Relaxed structures: Fm-3m Al(111) on Fd-3m ZrW2(111)

4 cells of Al(111) on 1 of ZrW2(111), with [1-10] along [10-1]; the film is strained by −4.4% and −4.4% in the plane and +3.4% along its normal. The learned potential PET-MAD placed the film on the substrate, for up to three pairs of terminations. DFT then relaxed up to 6 Å on each side of the interface, with the rest of the substrate held and the rest of the film rigid, and the same atoms of each slab alone.

The interface (Al24W12Zr6), relaxed in r2SCAN+rVV10:
42
Lattice="5.3788 0 0 -2.6894 4.6582 0 0 0 38.4" pbc="T T F"
Zr 2.7 1.557 6.502
W 0.01 0.001 6.999
Zr 0.014 3.105 7.487
W 1.354 0.778 9.074
W 4.036 0.78 9.078
W 2.696 3.099 9.078
Zr 0.003 3.104 10.736
W 2.692 1.552 11.276
Zr 0 0 11.835
W 2.686 0.005 13.482
W 1.346 2.329 13.478
W 4.029 2.331 13.482
Zr 5.376 0.002 15.134
W -0.004 3.109 15.655
Zr 2.687 1.555 16.262
W 0.003 1.532 17.845
W 1.365 3.892 17.845
W -1.372 3.899 17.857
Al 1.345 0.789 20.067
Al 4.008 0.792 20.056
Al -0.008 3.111 20.088
Al 2.679 3.101 20.066
Al -0.002 0.002 22.428
Al 2.692 0.001 22.468
Al -1.343 2.328 22.468
Al 1.346 2.33 22.486
Al 0.017 1.544 24.842
Al 2.707 1.544 24.842
Al -1.327 3.873 24.842
Al 1.362 3.873 24.842
Al 1.362 0.768 27.217
Al 4.051 0.768 27.217
Al 0.017 3.097 27.217
Al 2.707 3.097 27.217
Al -1.326 2.315 29.588
Al 1.363 2.315 29.588
Al -2.671 4.644 29.588
Al 0.018 4.644 29.588
Al 0.019 1.543 31.959
Al 2.708 1.543 31.959
Al -1.326 3.872 31.959
Al 1.363 3.872 31.959

The strained slab of Fm-3m Al(111) alone (Al24), relaxed in r2SCAN+rVV10:
24
Lattice="5.3788 0 0 -2.6894 4.6582 0 0 0 25.6" pbc="T T F"
Al 1.354 0.778 6.78
Al 4.043 0.778 6.78
Al 0.009 3.107 6.78
Al 2.698 3.107 6.78
Al 2.682 0.012 9.207
Al 5.371 0.012 9.207
Al 1.337 2.341 9.207
Al 4.026 2.341 9.207
Al 0 1.56 11.618
Al 2.69 1.56 11.618
Al -1.345 3.889 11.618
Al 1.345 3.889 11.618
Al 1.345 0.783 13.993
Al 4.034 0.783 13.993
Al 0 3.112 13.993
Al 2.69 3.112 13.993
Al 0.001 0.002 16.363
Al 2.691 0.002 16.363
Al -1.343 2.331 16.363
Al 1.346 2.331 16.363
Al 0.002 1.558 18.735
Al 2.691 1.558 18.735
Al -1.343 3.888 18.735
Al 1.346 3.888 18.735

The interface (Al24W12Zr6), relaxed in r2SCAN+rVV10:
42
Lattice="5.3788 0 0 -2.6894 4.6582 0 0 0 40.32" pbc="T T F"
W 1.327 0.755 7.351
W 4.061 0.757 7.353
W 2.691 3.127 7.353
Zr 0.003 3.102 8.818
W 2.693 1.551 9.454
Zr -2.688 4.655 9.979
W -1.342 2.329 11.635
W 1.347 2.329 11.636
W 0.002 4.655 11.634
Zr 0 0 13.29
W 0.003 3.103 13.838
Zr 2.69 1.551 14.389
W 0.003 1.548 16.031
W -1.342 3.878 16.031
W 1.348 3.877 16.031
Zr 2.696 1.544 17.657
W -2.679 4.648 18.202
Zr 0.006 3.097 18.684
Al 1.363 0.77 20.379
Al 4.032 0.77 20.37
Al 2.698 3.081 20.376
Al 0.021 3.084 21.453
Al 2.649 4.654 22.84
Al 3.987 2.302 23.548
Al 2.664 0.013 23.558
Al 1.342 2.302 23.573
Al -0.015 1.532 25.887
Al 2.674 1.532 25.887
Al -1.36 3.862 25.887
Al 1.329 3.862 25.887
Al 1.329 0.756 28.261
Al 4.019 0.756 28.261
Al -0.015 3.085 28.261
Al 2.674 3.085 28.261
Al 1.33 2.304 30.632
Al 4.02 2.304 30.632
Al -0.015 4.633 30.632
Al 2.675 4.633 30.632
Al -0.014 1.531 33.004
Al 2.675 1.531 33.004
Al -1.359 3.86 33.004
Al 1.33 3.86 33.004

The interface (Al24W12Zr6), relaxed in r2SCAN+rVV10:
42
Lattice="5.3788 0 0 -2.6894 4.6582 0 0 0 40.32" pbc="T T F"
W 0.005 0.005 6.881
Zr 0.01 3.108 7.362
W 1.359 0.78 8.854
W 4.031 0.781 8.858
W 2.696 3.092 8.858
Zr 0.002 3.103 10.511
W 2.693 1.552 11.069
Zr -2.688 4.655 11.602
W 2.689 0 13.264
W -1.345 2.329 13.264
W 1.345 2.329 13.264
Zr -2.686 4.657 14.914
W 0.007 3.106 15.445
Zr 2.696 1.552 16.024
W 1.365 3.882 17.65
W 0.008 1.542 17.653
W -1.341 3.891 17.658
Zr 2.696 1.548 19.332
Al 0.015 0.054 19.871
Al 0.023 3.048 19.875
Al 3.444 0.092 21.8
Al 3.439 2.989 21.812
Al 0.9 1.574 22.261
Al -0.712 3.837 24.013
Al 1.963 3.844 24.025
Al 3.286 1.509 24.069
Al 1.936 0.733 26.342
Al 4.625 0.733 26.342
Al 0.591 3.062 26.342
Al 3.281 3.062 26.342
Al -0.754 2.286 28.717
Al 1.936 2.286 28.717
Al -2.098 4.615 28.717
Al 0.591 4.615 28.717
Al 0.592 1.504 31.088
Al 3.282 1.504 31.088
Al -0.752 3.833 31.088
Al 1.937 3.833 31.088
Al 1.937 0.732 33.459
Al 4.627 0.732 33.459
Al 0.592 3.061 33.459
Al 3.282 3.061 33.459
